Relaxed structures from a DFT study of a vacancy of Ge next to interstitial H in GeO2 (P3121)

They can include metastable forms and reference structures, such as a clean host or a free molecule. Learned potentials proposed many of the starting structures, and made any amorphous part.

A periodic cell (Ge41HO84, net moment 1 μB), relaxed in HSE06:
126
Lattice="-2.533 4.3873 -11.3955 12.6649 -4.3873 0 -10.1319 -8.7745 0" pbc="T T T"
Ge 3.92 -2.041 -11.37
Ge -1.228 -1.897 -11.343
O 0.765 -4.832 -10.859
O -9.275 -4.85 -10.848
O -6.798 -0.573 -10.793
O 3.367 -0.491 -10.81
O -1.916 -0.377 -10.818
O -4.114 -5.289 -10.565
O 6.967 0.639 -10.551
O -6.211 -3.3 -10.189
O 1.317 -7.477 -10.081
O 8.854 -1.661 -10.069
O 1.295 1.263 -10.061
O -1.287 -3.059 -10.038
O 3.86 -3.137 -10.018
O -4.219 1.349 -9.948
Ge -5.226 -4.532 -9.472
Ge 4.853 -4.453 -9.476
Ge -10.313 -4.377 -9.533
Ge -0.265 -4.374 -9.525
Ge 2.312 -0.027 -9.5
Ge -2.923 0.157 -9.488
Ge 7.646 -0.47 -9.416
O -1.257 -5.714 -9.008
O 3.79 -5.726 -8.964
O 1.289 -1.333 -8.985
O -3.879 -1.204 -8.955
O -1.198 3.121 -8.968
O -6.349 -5.714 -8.876
O 6.296 -1.35 -8.785
O -1.629 -8.396 -8.163
O -4.293 -3.884 -8.153
O -1.89 0.592 -8.16
O 5.804 -4.032 -8.074
O -9.369 -3.93 -8.134
O 0.709 -3.923 -8.147
O 3.257 0.424 -8.107
Ge -1.138 -6.809 -7.654
Ge 3.892 -6.787 -7.585
Ge 1.348 -2.4 -7.608
Ge -3.734 -2.326 -7.624
Ge -1.176 2.073 -7.594
Ge -6.257 -6.83 -7.546
Ge 6.399 -2.511 -7.488
O -4.601 -7.063 -7.067
O 0.497 -6.967 -7.088
O -7.131 -2.622 -7.063
O -2.096 -2.557 -7.078
O 8.057 -2.681 -6.985
O 2.969 -2.65 -7.028
O 0.436 1.774 -7.017
O -2.066 -6.211 -6.303
O 0.447 -1.733 -6.275
O 0.45 -10.458 -6.248
O -7.133 -6.196 -6.187
O 3.012 -6.14 -6.228
O -4.619 -1.739 -6.242
O 5.514 -1.879 -6.137
Ge -8.782 -6.377 -5.669
Ge -3.687 -6.432 -5.722
Ge 1.365 -6.351 -5.712
Ge 6.416 -6.382 -5.699
Ge -1.181 -1.967 -5.718
Ge 3.853 -2.033 -5.658
Ge 8.974 -1.989 -5.67
O -4.306 -4.892 -5.196
O 0.766 -4.811 -5.175
O 3.315 -0.456 -5.161
O -1.774 -0.429 -5.167
O -1.797 -9.237 -5.149
O 3.354 -9.194 -5.138
O 5.796 -4.862 -5.129
O 1.27 -7.453 -4.363
O -6.321 -3.109 -4.362
O -8.878 -7.483 -4.327
O -3.78 -7.486 -4.336
O 3.755 -3.115 -4.298
O 8.919 -3.05 -4.29
O -1.246 -3.048 -4.346
Ge -2.75 -8.768 -3.769
Ge 2.324 -8.719 -3.812
Ge -5.307 -4.421 -3.85
Ge 4.821 -4.381 -3.763
Ge 9.937 -4.362 -3.784
Ge -0.199 -4.333 -3.803
Ge 2.312 0.011 -3.81
O 1.345 -10.077 -3.345
O -6.332 -5.704 -3.286
O 8.905 -5.666 -3.265
O -1.233 -5.636 -3.287
O 1.338 -1.336 -3.325
O 3.799 -5.669 -3.206
O 6.394 -1.294 -3.184
O -4.328 -3.942 -2.489
O -6.845 -8.303 -2.441
O -1.737 -8.27 -2.441
O 3.231 -8.255 -2.398
O 0.796 -3.892 -2.448
O 5.854 -3.927 -2.436
O 10.957 -3.913 -2.444
Ge 1.463 -11.136 -1.972
Ge -6.222 -6.77 -1.911
Ge -1.138 -6.719 -1.929
Ge -3.718 -2.412 -1.947
Ge 1.459 -2.367 -1.917
Ge 6.501 -2.419 -1.857
Ge 3.846 -6.729 -1.826
O -2.017 -2.596 -1.458
O 3.085 -11.364 -1.4
O -4.582 -7.017 -1.395
O 3.11 -2.615 -1.402
O 5.477 -7.015 -1.291
O 0.482 -6.925 -1.347
O 8.129 -2.731 -1.339
O 0.544 -10.471 -0.656
O -2.053 -6.127 -0.572
O 8.086 -6.244 -0.547
O -7.087 -6.111 -0.547
O 2.95 -6.052 -0.488
O 5.622 -1.809 -0.484
H -0.263 -1.722 -0.505
O 0.699 -1.656 -0.538
Ge -0.964 -11.05 -0.018
Ge 3.94 -10.741 -0.013
Ge -3.663 -6.463 -0.023
Ge 3.959 -2.012 -0.004

A periodic cell (Ge41HO84, charge -1), relaxed in HSE06:
126
Lattice="-2.533 4.3873 -11.3955 12.6649 -4.3873 0 -10.1319 -8.7745 0" pbc="T T T"
Ge -1.225 -1.889 -11.362
O 0.763 -4.831 -10.866
O -9.316 -4.857 -10.842
O -6.788 -0.589 -10.777
O 3.417 -0.493 -10.842
O -1.918 -0.375 -10.832
O -4.112 -5.273 -10.576
O 6.915 0.656 -10.504
O -6.232 -3.313 -10.185
O 1.314 -7.462 -10.072
O -1.283 -3.055 -10.058
O 1.321 1.247 -10.068
O 3.884 -3.122 -10.048
O 8.852 -1.662 -9.953
O -4.251 1.358 -9.844
Ge -5.228 -4.532 -9.476
Ge -10.323 -4.362 -9.513
Ge -0.261 -4.365 -9.532
Ge 4.856 -4.437 -9.482
Ge 2.36 -0.042 -9.537
Ge -2.939 0.165 -9.512
Ge 7.622 -0.47 -9.399
O -1.253 -5.697 -9
O 3.786 -5.704 -8.955
O 1.328 -1.341 -9.015
O -3.892 -1.205 -8.985
O -1.197 3.129 -8.953
O -6.337 -5.728 -8.884
O 6.271 -1.331 -8.739
O -1.659 -8.372 -8.154
O -4.3 -3.879 -8.157
O 0.719 -3.912 -8.161
O -1.88 0.579 -8.189
O 5.795 -4.029 -8.066
O -9.357 -3.913 -8.132
O 3.285 0.412 -8.126
Ge -1.141 -6.799 -7.649
Ge 3.9 -6.766 -7.579
Ge 1.359 -2.387 -7.624
Ge -3.736 -2.315 -7.648
Ge -1.187 2.057 -7.596
Ge -6.248 -6.84 -7.55
Ge 6.4 -2.516 -7.47
O -4.595 -7.048 -7.052
O 0.496 -6.991 -7.095
O -7.127 -2.609 -7.054
O -2.087 -2.522 -7.141
O 8.047 -2.709 -6.95
O 2.971 -2.649 -7.024
O 0.429 1.769 -7.019
O -2.063 -6.196 -6.297
O -4.61 -1.733 -6.256
O 0.443 -1.702 -6.313
O 0.444 -10.485 -6.244
O -7.141 -6.209 -6.203
O 3.005 -6.135 -6.226
O 5.514 -1.892 -6.114
Ge -1.185 -1.962 -5.756
Ge -8.785 -6.385 -5.672
Ge -3.682 -6.411 -5.705
Ge 1.356 -6.361 -5.715
Ge 6.435 -6.385 -5.686
Ge 3.849 -2.036 -5.648
Ge 8.977 -2.028 -5.64
O -4.294 -4.877 -5.174
O 0.713 -4.84 -5.209
O 3.315 -0.458 -5.154
O -1.787 -0.445 -5.166
O -1.782 -9.262 -5.137
O 3.355 -9.203 -5.136
O 5.809 -4.861 -5.127
O -1.282 -3.106 -4.456
O 1.279 -7.464 -4.365
O -6.309 -3.119 -4.365
O -8.874 -7.484 -4.327
O -3.769 -7.494 -4.34
O 3.75 -3.129 -4.298
O 8.928 -3.085 -4.266
Ge -2.741 -8.776 -3.77
Ge 2.335 -8.722 -3.802
Ge -5.254 -4.382 -3.793
Ge 4.822 -4.391 -3.767
Ge 9.915 -4.437 -3.756
Ge -0.242 -4.341 -3.823
Ge 2.305 0.002 -3.8
O 1.346 -10.069 -3.329
O -6.305 -5.683 -3.284
O -1.256 -5.662 -3.301
O 1.333 -1.342 -3.337
O 3.815 -5.691 -3.216
O 8.88 -5.703 -3.219
O 6.39 -1.295 -3.189
O 0.868 -3.945 -2.556
O 10.962 -3.923 -2.456
O -6.845 -8.29 -2.443
O -1.732 -8.281 -2.44
O 3.249 -8.257 -2.394
O -4.301 -3.943 -2.432
O 5.824 -3.919 -2.425
Ge 1.456 -11.159 -1.978
Ge -6.215 -6.756 -1.92
Ge -1.142 -6.722 -1.932
Ge -3.456 -2.473 -1.884
Ge 1.346 -2.386 -1.92
Ge 6.479 -2.414 -1.856
Ge 3.875 -6.733 -1.822
O -1.851 -2.712 -1.523
O 3.085 -11.362 -1.404
O -4.583 -7.029 -1.387
O 0.486 -6.923 -1.362
O 2.997 -2.6 -1.359
O 5.503 -7.012 -1.294
O 8.101 -2.717 -1.325
H -0.601 -2.031 -0.889
O 0.541 -10.5 -0.65
O 0.358 -1.78 -0.664
O 8.176 -6.261 -0.554
O -2.039 -6.183 -0.545
O -7.086 -6.115 -0.547
O 2.956 -6.05 -0.499
O 5.567 -1.79 -0.512
Ge -0.975 -11.054 -0.012
Ge 3.939 -10.74 -0.019
Ge -3.663 -6.471 -0.019
Ge 6.552 -6.423 -0.025
Ge 3.913 -2.017 -0.009

A periodic cell (Ge41HO84, net moment 1 μB), relaxed in DD-r2SCAN (33.9% exact exchange):
126
Lattice="-2.4979 4.3265 -11.2657 12.4895 -4.3265 0 -9.9916 -8.653 0" pbc="T T T"
Ge 3.901 -2.008 -11.24
Ge -1.184 -1.868 -11.223
O -9.129 -4.772 -10.725
O 0.767 -4.753 -10.74
O -6.699 -0.558 -10.682
O 3.333 -0.478 -10.691
O -1.875 -0.366 -10.71
O -4.068 -5.202 -10.474
O 6.885 0.655 -10.414
O -6.124 -3.24 -10.055
O 1.298 -7.369 -9.971
O 8.699 -1.658 -10.014
O 3.81 -3.09 -9.901
O -1.27 -3.014 -9.928
O 1.28 1.247 -9.947
O -4.175 1.305 -9.834
Ge -5.161 -4.481 -9.364
Ge 4.784 -4.404 -9.372
Ge -10.177 -4.326 -9.429
Ge -0.268 -4.325 -9.421
Ge 2.276 -0.04 -9.396
Ge -2.885 0.137 -9.395
Ge 7.537 -0.48 -9.32
O -1.239 -5.665 -8.923
O 3.742 -5.677 -8.874
O 1.269 -1.342 -8.894
O -3.82 -1.218 -8.87
O -1.188 3.056 -8.877
O -6.259 -5.669 -8.785
O 6.206 -1.358 -8.696
O -1.591 -8.318 -8.071
O -4.231 -3.859 -8.051
O -1.87 0.561 -8.07
O 5.722 -4.002 -7.975
O -9.249 -3.9 -8.031
O 0.689 -3.893 -8.046
O 3.206 0.388 -8.004
Ge -1.104 -6.742 -7.576
Ge -6.158 -6.763 -7.458
Ge 3.853 -6.716 -7.498
Ge 1.341 -2.389 -7.522
Ge -3.664 -2.317 -7.541
Ge -1.146 2.021 -7.514
Ge 6.318 -2.496 -7.401
O -4.513 -6.975 -6.995
O 0.518 -6.872 -7.017
O -7.009 -2.6 -6.985
O 2.95 -2.624 -6.956
O -2.04 -2.529 -7
O 7.967 -2.643 -6.919
O 0.456 1.741 -6.948
O 0.469 -10.322 -6.175
O -2.01 -6.135 -6.236
O 2.996 -6.048 -6.157
O -4.529 -1.715 -6.173
O 0.466 -1.713 -6.196
O -7.009 -6.118 -6.11
O 5.456 -1.853 -6.062
Ge -3.618 -6.332 -5.662
Ge 1.362 -6.242 -5.652
Ge -1.15 -1.928 -5.65
Ge -8.647 -6.279 -5.608
Ge 6.344 -6.283 -5.637
Ge 3.807 -1.996 -5.594
Ge 8.863 -1.952 -5.611
O -1.775 -9.096 -5.104
O 3.31 -9.049 -5.096
O -4.241 -4.809 -5.147
O 5.718 -4.779 -5.082
O 0.757 -4.721 -5.121
O -1.751 -0.407 -5.114
O 3.251 -0.443 -5.106
O -8.762 -7.364 -4.27
O -3.727 -7.366 -4.283
O 1.257 -7.326 -4.309
O -6.225 -3.05 -4.303
O -1.23 -2.987 -4.281
O 3.7 -3.063 -4.242
O 8.788 -2.999 -4.241
Ge 2.292 -8.591 -3.776
Ge -5.231 -4.361 -3.806
Ge -0.201 -4.27 -3.755
Ge 2.263 0.01 -3.76
Ge -2.719 -8.649 -3.731
Ge 4.751 -4.323 -3.723
Ge 9.792 -4.3 -3.738
O 1.329 -9.945 -3.325
O -6.237 -5.64 -3.254
O -1.214 -5.573 -3.257
O 1.299 -1.323 -3.271
O 3.752 -5.612 -3.179
O 8.79 -5.604 -3.221
O 6.302 -1.292 -3.158
O -4.254 -3.907 -2.455
O -6.748 -8.205 -2.408
O -1.704 -8.178 -2.416
O 3.201 -8.162 -2.371
O 0.784 -3.851 -2.404
O 5.777 -3.892 -2.405
O 10.809 -3.864 -2.413
Ge 1.472 -10.987 -1.963
Ge -6.11 -6.694 -1.891
Ge -1.096 -6.647 -1.914
Ge -3.628 -2.401 -1.918
Ge 1.448 -2.345 -1.88
Ge 3.824 -6.656 -1.808
Ge 6.432 -2.402 -1.842
O -1.933 -2.602 -1.461
O 3.082 -11.199 -1.403
O -4.482 -6.932 -1.389
O 0.516 -6.833 -1.352
O 3.093 -2.579 -1.395
O 5.447 -6.918 -1.289
O 8.053 -2.694 -1.346
O 0.579 -10.319 -0.649
O -1.985 -6.063 -0.556
O 8.027 -6.173 -0.522
O -6.95 -6.03 -0.534
O 2.949 -5.979 -0.477
O 5.576 -1.791 -0.475
O 0.743 -1.626 -0.495
H -0.208 -1.675 -0.398
Ge -0.923 -10.882 -0.03
Ge 3.911 -10.581 -0.017
Ge -3.589 -6.371 -0.023
Ge 3.926 -1.977 -0.007

A periodic cell (Ge41HO84, charge -1), relaxed in DD-r2SCAN (33.9% exact exchange):
126
Lattice="-2.4979 4.3265 -11.2657 12.4895 -4.3265 0 -9.9916 -8.653 0" pbc="T T T"
Ge -1.189 -1.859 -11.243
O -9.185 -4.781 -10.719
O 0.757 -4.749 -10.747
O -6.695 -0.571 -10.664
O 3.384 -0.478 -10.725
O -1.889 -0.364 -10.727
O -4.072 -5.179 -10.486
O 6.818 0.679 -10.355
O 1.29 -7.348 -9.957
O -6.154 -3.25 -10.048
O 1.305 1.232 -9.953
O 3.832 -3.071 -9.928
O -1.27 -3.007 -9.946
O 8.687 -1.652 -9.896
O -4.22 1.321 -9.737
Ge -5.169 -4.476 -9.367
Ge 4.782 -4.385 -9.374
Ge -10.194 -4.307 -9.405
Ge -0.27 -4.313 -9.427
Ge 2.324 -0.054 -9.433
Ge -2.914 0.152 -9.425
Ge 7.501 -0.474 -9.295
O 3.732 -5.651 -8.861
O -1.243 -5.644 -8.911
O 1.31 -1.35 -8.926
O -3.844 -1.214 -8.901
O -1.195 3.071 -8.856
O -6.251 -5.68 -8.792
O 6.17 -1.335 -8.642
O -1.63 -8.289 -8.054
O 0.696 -3.88 -8.059
O -4.244 -3.849 -8.054
O -1.874 0.553 -8.103
O 5.708 -3.997 -7.963
O -9.239 -3.879 -8.029
O 3.232 0.378 -8.023
Ge -1.114 -6.727 -7.567
Ge -3.673 -2.299 -7.568
Ge -6.153 -6.77 -7.461
Ge 3.854 -6.691 -7.489
Ge 1.35 -2.376 -7.54
Ge -1.166 2.005 -7.516
Ge 6.314 -2.501 -7.378
O -2.036 -2.487 -7.071
O -4.512 -6.953 -6.975
O 0.511 -6.89 -7.018
O -7.011 -2.585 -6.97
O 2.95 -2.623 -6.951
O 0.44 1.735 -6.951
O 7.953 -2.671 -6.881
O 0.458 -10.354 -6.165
O -2.013 -6.115 -6.224
O 2.982 -6.041 -6.15
O -4.524 -1.705 -6.186
O 0.46 -1.679 -6.238
O -7.026 -6.131 -6.126
O 5.452 -1.867 -6.031
Ge -1.157 -1.921 -5.695
Ge -8.66 -6.288 -5.612
Ge -3.619 -6.308 -5.64
Ge 6.36 -6.284 -5.621
Ge 1.345 -6.249 -5.649
Ge 3.799 -2 -5.581
Ge 8.862 -1.996 -5.575
O -1.764 -9.127 -5.085
O 3.301 -9.059 -5.093
O -4.232 -4.791 -5.117
O 5.727 -4.776 -5.077
O 0.697 -4.748 -5.146
O -1.765 -0.421 -5.115
O 3.247 -0.444 -5.098
O -1.273 -3.043 -4.399
O -8.766 -7.365 -4.27
O -3.722 -7.375 -4.285
O 1.258 -7.337 -4.308
O -6.212 -3.051 -4.297
O 3.687 -3.076 -4.239
O 8.79 -3.042 -4.211
Ge 2.295 -8.595 -3.763
Ge -0.255 -4.272 -3.767
Ge 2.251 0.002 -3.751
Ge -2.717 -8.657 -3.728
Ge 9.772 -4.378 -3.71
Ge -5.181 -4.316 -3.742
Ge 4.745 -4.332 -3.724
O 1.323 -9.937 -3.304
O -1.247 -5.595 -3.266
O 1.29 -1.33 -3.284
O 8.779 -5.655 -3.172
O -6.215 -5.613 -3.248
O 3.765 -5.635 -3.188
O 6.291 -1.292 -3.159
O 0.853 -3.907 -2.509
O -6.754 -8.189 -2.411
O -1.707 -8.187 -2.411
O 3.214 -8.164 -2.366
O -4.228 -3.911 -2.388
O 5.741 -3.883 -2.39
O 10.813 -3.877 -2.421
Ge 1.461 -11.009 -1.964
Ge -6.11 -6.677 -1.898
Ge -1.108 -6.648 -1.913
Ge -3.368 -2.469 -1.85
Ge 1.346 -2.37 -1.887
Ge 3.847 -6.659 -1.802
Ge 6.406 -2.396 -1.837
O -1.769 -2.711 -1.517
O 3.077 -11.197 -1.403
O -4.49 -6.942 -1.379
O 0.511 -6.834 -1.365
O 2.991 -2.565 -1.358
O 5.466 -6.916 -1.29
O 8.022 -2.681 -1.329
H -0.531 -1.987 -0.796
O 0.572 -10.353 -0.637
O 0.422 -1.756 -0.603
O 8.112 -6.187 -0.528
O -1.979 -6.115 -0.527
O -6.955 -6.032 -0.531
O 2.947 -5.974 -0.489
O 5.522 -1.769 -0.495
Ge -0.942 -10.883 -0.02
Ge 3.905 -10.578 -0.021
Ge -3.595 -6.376 -0.017
Ge 6.493 -6.329 -0.024
Ge 3.879 -1.981 -0.008

A periodic cell (Ge41HO84, net moment 1 μB), relaxed in r2SCAN:
126
Lattice="-2.4937 4.3191 -11.3492 12.4683 -4.3191 0 -9.9746 -8.6383 0" pbc="T T T"
Ge 3.904 -1.999 -11.321
Ge -1.174 -1.861 -11.315
O -9.11 -4.716 -10.832
O 0.768 -4.703 -10.843
O -6.683 -0.497 -10.795
O 3.325 -0.439 -10.801
O -1.859 -0.324 -10.831
O -4.064 -5.04 -10.663
O 6.683 0.742 -10.356
O -6.185 -3.184 -10.065
O 8.691 -1.583 -10.061
O 1.254 -7.339 -10.019
O -1.302 -2.986 -9.977
O -4.199 1.332 -10.028
O 1.253 1.275 -9.985
O 3.759 -3.069 -9.946
Ge -10.165 -4.314 -9.499
Ge -0.273 -4.311 -9.489
Ge 2.272 -0.035 -9.462
Ge -2.896 0.152 -9.497
Ge -5.157 -4.443 -9.448
Ge 4.764 -4.398 -9.445
Ge 7.455 -0.442 -9.361
O -1.278 -5.658 -9.002
O 3.712 -5.699 -8.965
O 1.237 -1.35 -8.975
O -3.853 -1.221 -8.977
O -1.208 3.024 -8.98
O -6.23 -5.702 -8.91
O 6.124 -1.377 -8.762
O -1.612 -8.316 -8.081
O -9.229 -3.939 -8.065
O -4.21 -3.878 -8.093
O 0.699 -3.924 -8.084
O -1.891 0.53 -8.122
O 5.712 -4.048 -8.011
O 3.218 0.347 -8.04
Ge -1.102 -6.717 -7.619
Ge 1.352 -2.39 -7.575
Ge -3.646 -2.302 -7.609
Ge -1.139 2.008 -7.579
Ge -6.12 -6.757 -7.524
Ge 3.86 -6.719 -7.55
Ge 6.303 -2.514 -7.445
O -4.453 -6.972 -7.062
O 0.553 -6.882 -7.095
O -1.994 -2.53 -7.088
O 7.987 -2.664 -7.012
O -6.957 -2.635 -7.048
O 2.99 -2.642 -7.028
O 0.487 1.696 -7.032
O 0.503 -10.29 -6.202
O -6.964 -6.071 -6.162
O -1.959 -6.074 -6.235
O 3.029 -6.021 -6.179
O -4.48 -1.683 -6.201
O 0.509 -1.695 -6.211
O 5.489 -1.846 -6.062
Ge -8.624 -6.268 -5.667
Ge -3.597 -6.299 -5.69
Ge 6.349 -6.269 -5.675
Ge 1.367 -6.232 -5.694
Ge 8.852 -1.958 -5.66
Ge -1.138 -1.922 -5.691
Ge 3.809 -1.991 -5.626
O -1.774 -9.06 -5.169
O 3.293 -9.01 -5.163
O -4.227 -4.75 -5.191
O 0.752 -4.685 -5.184
O -1.741 -0.373 -5.17
O 3.263 -0.403 -5.163
O 5.718 -4.733 -5.145
O -8.772 -7.335 -4.291
O -3.747 -7.332 -4.287
O 1.219 -7.306 -4.318
O -6.236 -3.016 -4.295
O -1.264 -2.976 -4.292
O 8.734 -2.999 -4.258
O 3.659 -3.049 -4.245
Ge -2.725 -8.644 -3.763
Ge 2.276 -8.589 -3.802
Ge -5.226 -4.348 -3.813
Ge -0.212 -4.277 -3.78
Ge 9.768 -4.309 -3.759
Ge 2.256 0.008 -3.789
Ge 4.742 -4.324 -3.75
O 1.278 -9.946 -3.348
O -6.261 -5.651 -3.298
O -1.253 -5.591 -3.293
O 1.272 -1.347 -3.331
O 3.721 -5.635 -3.232
O 8.76 -5.638 -3.247
O 6.238 -1.309 -3.214
O -6.733 -8.235 -2.4
O -1.696 -8.222 -2.413
O 3.208 -8.201 -2.373
O -4.252 -3.952 -2.416
O 0.797 -3.896 -2.409
O 5.776 -3.931 -2.397
O 10.796 -3.911 -2.401
Ge 1.479 -10.991 -1.968
Ge -6.096 -6.693 -1.902
Ge -1.093 -6.662 -1.923
Ge -3.588 -2.426 -1.898
Ge 1.444 -2.352 -1.9
Ge 6.423 -2.403 -1.862
Ge 3.832 -6.664 -1.826
O 3.123 -11.201 -1.442
O -4.442 -6.948 -1.415
O 0.55 -6.856 -1.386
O 8.078 -2.681 -1.397
O -1.885 -2.647 -1.446
O 3.107 -2.6 -1.41
O 5.482 -6.938 -1.325
O 0.635 -10.338 -0.587
O -4.377 -10.403 -0.461
O -1.947 -6.06 -0.522
O 8.057 -6.137 -0.485
O -6.902 -6.001 -0.51
O 2.983 -5.958 -0.465
H -0.248 -1.662 -0.487
O 0.719 -1.605 -0.515
Ge -0.941 -10.812 -0.023
Ge 3.91 -10.555 -0.016
Ge -3.587 -6.348 -0.015
Ge 3.924 -1.963 -0.003

A periodic cell (Ge41HO84, charge -1), relaxed in r2SCAN:
126
Lattice="-2.4937 4.3191 -11.3492 12.4683 -4.3191 0 -9.9746 -8.6383 0" pbc="T T T"
Ge -1.18 -1.845 -11.326
O -9.175 -4.732 -10.824
O 0.759 -4.703 -10.847
O -6.687 -0.513 -10.78
O 3.381 -0.438 -10.831
O -1.873 -0.315 -10.833
O -4.071 -5.03 -10.671
O 6.644 0.775 -10.301
O -6.213 -3.198 -10.06
O 8.611 -1.604 -10.08
O 1.234 -7.326 -10.011
O -1.302 -2.981 -9.993
O 3.79 -3.043 -9.973
O 1.271 1.252 -9.998
O -4.26 1.327 -9.817
Ge -5.168 -4.446 -9.452
Ge -10.199 -4.306 -9.477
Ge -0.277 -4.302 -9.493
Ge 2.316 -0.053 -9.503
Ge -2.911 0.164 -9.497
Ge 4.764 -4.378 -9.442
Ge 7.434 -0.444 -9.355
O -1.283 -5.643 -8.992
O 1.276 -1.365 -9.014
O -3.869 -1.219 -8.991
O -1.237 3.027 -8.96
O -6.227 -5.718 -8.918
O 3.697 -5.667 -8.95
O 6.102 -1.342 -8.7
O -1.617 -8.31 -8.085
O -9.239 -3.918 -8.064
O -4.227 -3.878 -8.096
O 0.703 -3.914 -8.094
O 3.227 0.337 -8.055
O -1.862 0.504 -8.133
O 5.708 -4.041 -8.002
Ge -1.11 -6.717 -7.616
Ge 1.362 -2.379 -7.595
Ge -3.657 -2.296 -7.627
Ge -1.151 1.99 -7.57
Ge -6.12 -6.768 -7.528
Ge 3.847 -6.696 -7.542
Ge 6.313 -2.516 -7.425
O -1.994 -2.501 -7.151
O 0.544 -6.894 -7.092
O -4.457 -6.964 -7.048
O 7.984 -2.688 -6.963
O -6.972 -2.622 -7.04
O 2.99 -2.643 -7.027
O 0.486 1.713 -7.037
O 0.501 -1.657 -6.258
O 0.501 -10.314 -6.187
O -6.97 -6.076 -6.173
O -1.968 -6.075 -6.233
O 3.008 -6.011 -6.171
O -4.483 -1.689 -6.209
O 5.49 -1.863 -6.036
Ge -8.626 -6.264 -5.665
Ge -3.604 -6.285 -5.674
Ge 6.352 -6.277 -5.663
Ge 1.344 -6.229 -5.685
Ge -1.145 -1.913 -5.738
Ge 3.806 -1.995 -5.62
Ge 8.859 -1.987 -5.617
O 3.296 -9.008 -5.152
O -4.227 -4.741 -5.172
O 0.688 -4.703 -5.199
O -1.758 -0.382 -5.177
O 3.262 -0.405 -5.161
O -1.76 -9.076 -5.149
O 5.724 -4.736 -5.139
O -1.314 -3.021 -4.407
O -8.77 -7.334 -4.293
O -3.75 -7.343 -4.288
O 1.218 -7.312 -4.314
O -6.242 -3.031 -4.298
O 3.648 -3.061 -4.248
O 8.744 -3.023 -4.221
Ge -2.722 -8.646 -3.757
Ge 2.282 -8.584 -3.786
Ge -5.185 -4.312 -3.76
Ge -0.27 -4.263 -3.78
Ge 4.734 -4.33 -3.752
Ge 2.248 0 -3.786
Ge 9.747 -4.38 -3.74
O 1.266 -1.353 -3.351
O 1.277 -9.936 -3.335
O -6.243 -5.631 -3.293
O -1.286 -5.605 -3.298
O 3.731 -5.653 -3.237
O 8.733 -5.673 -3.21
O 6.234 -1.308 -3.212
O 0.868 -3.943 -2.507
O -6.738 -8.224 -2.404
O -1.697 -8.223 -2.407
O 3.215 -8.196 -2.359
O -4.236 -3.949 -2.366
O 5.739 -3.92 -2.383
O 10.799 -3.923 -2.413
Ge 1.466 -11.011 -1.975
Ge -6.097 -6.681 -1.908
Ge -1.105 -6.655 -1.919
Ge -3.345 -2.485 -1.859
Ge 1.355 -2.37 -1.908
Ge 6.399 -2.397 -1.854
Ge 3.853 -6.66 -1.814
O -1.729 -2.762 -1.546
O 3.115 -11.198 -1.446
O -4.451 -6.96 -1.406
O 0.544 -6.846 -1.393
O 8.047 -2.68 -1.376
O 3.023 -2.583 -1.391
O 5.499 -6.933 -1.324
H -0.527 -1.974 -0.818
O 0.623 -10.364 -0.585
O 0.433 -1.715 -0.616
O -4.427 -10.38 -0.477
O 8.147 -6.154 -0.497
O -1.945 -6.113 -0.489
O -6.91 -6.012 -0.505
O 2.98 -5.943 -0.472
Ge -0.956 -10.816 -0.015
Ge 3.899 -10.556 -0.02
Ge -3.595 -6.354 -0.008
Ge 6.497 -6.311 -0.021
Ge 3.879 -1.968 -0.007
